Relaxed structures from a DFT study of the reaction SiH3CH3(g) → SiH2CH3* + H* (dissociative adsorption) at two neighbouring atoms of a step's edge (bare Si and bare Si) on otherwise H-covered Si(001)-2×1 with unrebonded SB steps

They can include metastable forms and reference structures, such as a clean host or a free molecule. Learned potentials proposed many of the starting structures, and made any amorphous part.

A slab (CH104Si205, net moment 2 μB), relaxed in r2SCAN+rVV10 with the first 128 atoms held:
310
Lattice="15.3748 0 0 0 30.7495 0 0 0 27.5" pbc="T T F"
H 1.922 0.789 6
H 5.766 0.789 6
H 9.609 0.789 6
H 13.453 0.789 6
H 1.922 3.055 6
H 5.766 3.055 6
H 9.609 3.055 6
H 13.453 3.055 6
H 1.922 4.633 6
H 5.766 4.633 6
H 9.609 4.633 6
H 13.453 4.633 6
H 1.922 6.899 6
H 5.766 6.899 6
H 9.609 6.899 6
H 13.453 6.899 6
H 1.922 8.476 6
H 5.766 8.476 6
H 9.609 8.476 6
H 13.453 8.476 6
H 1.922 10.742 6
H 5.766 10.742 6
H 9.609 10.742 6
H 13.453 10.742 6
H 1.922 12.32 6
H 5.766 12.32 6
H 9.609 12.32 6
H 13.453 12.32 6
H 1.922 14.586 6
H 5.766 14.586 6
H 9.609 14.586 6
H 13.453 14.586 6
H 1.922 16.164 6
H 5.766 16.164 6
H 9.609 16.164 6
H 13.453 16.164 6
H 1.922 18.43 6
H 5.766 18.43 6
H 9.609 18.43 6
H 13.453 18.43 6
H 1.922 20.007 6
H 5.766 20.007 6
H 9.609 20.007 6
H 13.453 20.007 6
H 1.922 22.273 6
H 5.766 22.273 6
H 9.609 22.273 6
H 13.453 22.273 6
H 1.922 23.851 6
H 5.766 23.851 6
H 9.609 23.851 6
H 13.453 23.851 6
H 1.922 26.117 6
H 5.766 26.117 6
H 9.609 26.117 6
H 13.453 26.117 6
H 1.922 27.695 6
H 5.766 27.695 6
H 9.609 27.695 6
H 13.453 27.695 6
H 1.922 29.961 6
H 5.766 29.961 6
H 9.609 29.961 6
H 13.453 29.961 6
Si 1.922 1.922 6.968
Si 5.766 1.922 6.968
Si 9.609 1.922 6.968
Si 13.453 1.922 6.968
Si 1.922 5.766 6.968
Si 5.766 5.766 6.968
Si 9.609 5.766 6.968
Si 13.453 5.766 6.968
Si 1.922 9.609 6.968
Si 5.766 9.609 6.968
Si 9.609 9.609 6.968
Si 13.453 9.609 6.968
Si 1.922 13.453 6.968
Si 5.766 13.453 6.968
Si 9.609 13.453 6.968
Si 13.453 13.453 6.968
Si 1.922 17.297 6.968
Si 5.766 17.297 6.968
Si 9.609 17.297 6.968
Si 13.453 17.297 6.968
Si 1.922 21.14 6.968
Si 5.766 21.14 6.968
Si 9.609 21.14 6.968
Si 13.453 21.14 6.968
Si 1.922 24.984 6.968
Si 5.766 24.984 6.968
Si 9.609 24.984 6.968
Si 13.453 24.984 6.968
Si 1.922 28.828 6.968
Si 5.766 28.828 6.968
Si 9.609 28.828 6.968
Si 13.453 28.828 6.968
Si 0 1.922 8.327
Si 3.844 1.922 8.327
Si 7.687 1.922 8.327
Si 11.531 1.922 8.327
Si 0 5.766 8.327
Si 3.844 5.766 8.327
Si 7.687 5.766 8.327
Si 11.531 5.766 8.327
Si 0 9.609 8.327
Si 3.844 9.609 8.327
Si 7.687 9.609 8.327
Si 11.531 9.609 8.327
Si 0 13.453 8.327
Si 3.844 13.453 8.327
Si 7.687 13.453 8.327
Si 11.531 13.453 8.327
Si 0 17.297 8.327
Si 3.844 17.297 8.327
Si 7.687 17.297 8.327
Si 11.531 17.297 8.327
Si 0 21.14 8.327
Si 3.844 21.14 8.327
Si 7.687 21.14 8.327
Si 11.531 21.14 8.327
Si 0 24.984 8.327
Si 3.844 24.984 8.327
Si 7.687 24.984 8.327
Si 11.531 24.984 8.327
Si 0 28.828 8.327
Si 3.844 28.828 8.327
Si 7.687 28.828 8.327
Si 11.531 28.828 8.327
Si 0 0.002 9.624
Si 3.844 0.002 9.624
Si 7.687 0.002 9.624
Si 11.531 0.002 9.624
Si 0 7.686 9.624
Si 3.843 7.686 9.624
Si 7.688 7.686 9.625
Si 11.53 7.686 9.625
Si 0.001 3.843 9.745
Si 3.843 3.844 9.746
Si 7.688 3.844 9.745
Si 11.53 3.844 9.746
Si 3.861 11.514 9.715
Si 7.672 11.514 9.715
Si 11.546 11.514 9.715
Si 15.357 11.514 9.714
Si 3.862 15.372 9.685
Si 7.664 15.371 9.685
Si 11.555 15.37 9.686
Si 15.358 15.373 9.683
Si 3.878 19.218 9.683
Si 7.654 19.217 9.684
Si 11.565 19.217 9.684
Si 15.34 19.218 9.683
Si 3.864 23.065 9.686
Si 7.667 23.065 9.686
Si 11.551 23.065 9.686
Si 15.355 23.065 9.686
Si 3.861 26.923 9.714
Si 7.67 26.923 9.714
Si 11.548 26.923 9.714
Si 15.358 26.923 9.714
Si 1.922 0.021 10.932
Si 5.766 0.006 10.932
Si 9.609 0.02 10.932
Si 13.453 0.006 10.932
Si 1.922 7.667 10.933
Si 5.765 7.68 10.932
Si 9.609 7.668 10.936
Si 13.453 7.679 10.931
Si 1.922 15.328 10.994
Si 9.609 15.325 10.988
Si 1.922 19.218 10.954
Si 9.61 19.212 10.958
Si 1.922 23.109 10.995
Si 9.609 23.107 10.994
Si 1.921 11.443 11.053
Si 9.609 11.441 11.056
Si 5.766 11.515 11.14
Si 13.452 11.516 11.139
Si 5.763 15.385 11.099
Si 13.457 15.386 11.097
Si 5.766 19.215 11.127
Si 13.452 19.215 11.127
Si 5.766 23.05 11.1
Si 13.453 23.051 11.1
Si 5.765 26.918 11.14
Si 13.453 26.919 11.14
Si 1.922 26.994 11.052
Si 9.609 26.993 11.052
Si 1.922 3.843 11.153
Si 5.766 3.843 11.151
Si 9.609 3.844 11.154
Si 13.453 3.842 11.15
Si 1.921 13.383 12.335
Si 9.607 13.376 12.341
Si 1.922 17.286 12.269
Si 9.611 17.275 12.273
Si 1.922 21.15 12.268
Si 9.609 21.148 12.268
Si 1.922 25.054 12.334
Si 9.609 25.053 12.333
Si 1.922 1.831 12.416
Si 5.766 1.825 12.411
Si 9.609 1.831 12.416
Si 13.453 1.825 12.411
Si 1.922 5.856 12.416
Si 5.766 5.862 12.412
Si 9.608 5.856 12.417
Si 13.454 5.86 12.41
Si 1.922 9.488 12.4
Si 5.765 9.5 12.406
Si 9.608 9.489 12.406
Si 13.454 9.5 12.405
Si 1.922 28.949 12.399
Si 5.766 28.934 12.407
Si 9.609 28.949 12.399
Si 13.453 28.934 12.408
Si 5.761 13.475 12.499
Si 13.458 13.478 12.495
Si 5.767 17.291 12.526
Si 13.451 17.29 12.526
Si 5.766 21.141 12.522
Si 13.453 21.142 12.522
Si 5.765 24.955 12.496
Si 13.453 24.955 12.496
Si -0.001 1.21 13.629
Si 3.845 1.21 13.629
Si 7.687 1.21 13.629
Si 11.532 1.21 13.628
Si -0.001 6.476 13.628
Si 3.844 6.477 13.629
Si 7.686 6.479 13.631
Si 11.533 6.475 13.626
Si 0 8.888 13.623
Si 3.843 8.888 13.624
Si 7.685 8.892 13.628
Si 11.533 8.886 13.62
Si 0 29.548 13.624
Si 3.843 29.548 13.624
Si 7.688 29.548 13.624
Si 11.531 29.548 13.624
Si 7.756 13.532 13.74
Si 11.462 13.535 13.73
Si 0.072 13.479 13.772
Si 3.77 13.479 13.772
Si 0.111 17.297 13.762
Si 3.733 17.297 13.762
Si 7.8 17.295 13.765
Si 11.419 17.296 13.769
Si 0.111 21.139 13.761
Si 3.733 21.139 13.761
Si 7.799 21.141 13.761
Si 11.42 21.143 13.761
Si 0.071 24.956 13.768
Si 3.773 24.956 13.768
Si 7.758 24.958 13.768
Si 11.46 24.959 13.768
H 0.09 12.262 14.644
H 3.75 12.261 14.642
H 0.087 26.173 14.64
H 3.756 26.173 14.64
H 7.775 26.176 14.638
H 11.443 26.178 14.637
H 3.847 1.738 15.025
H 7.684 1.738 15.025
H 11.534 1.738 15.025
H 15.371 1.738 15.025
H 3.847 5.948 15.025
H 7.682 5.948 15.026
H 11.537 5.949 15.024
H 15.371 5.948 15.025
H 0.004 9.418 15.019
H 3.837 9.418 15.019
H 7.681 9.422 15.023
H 11.537 9.401 15.02
Si 0.716 15.387 14.998
Si 3.128 15.387 14.999
Si 8.406 15.386 15.015
Si 10.811 15.384 15.013
Si 0.718 19.218 14.979
Si 3.126 19.218 14.98
Si 8.407 19.221 14.98
Si 10.813 19.224 14.98
Si 0.716 23.049 14.996
Si 3.128 23.049 14.996
Si 8.404 23.051 14.996
Si 10.815 23.053 14.996
H 0.008 29.018 15.019
H 3.836 29.018 15.019
H 7.695 29.018 15.019
H 11.523 29.018 15.019
H 9.729 11.344 15.401
H 0.181 15.407 16.391
H 3.664 15.405 16.391
H 7.855 15.416 16.401
H 11.362 15.399 16.4
H 0.182 19.219 16.373
H 3.663 19.219 16.373
H 7.869 19.221 16.373
H 11.35 19.225 16.373
H 0.18 23.031 16.389
H 3.664 23.031 16.389
H 7.867 23.032 16.389
H 11.351 23.033 16.388
H 12.33 12.423 16.649
Si 9.972 11.68 16.83
H 12.24 10.704 17.046
H 9.382 13.023 17.081
C 11.794 11.68 17.243
H 9.242 10.691 17.664
H 11.944 11.915 18.298
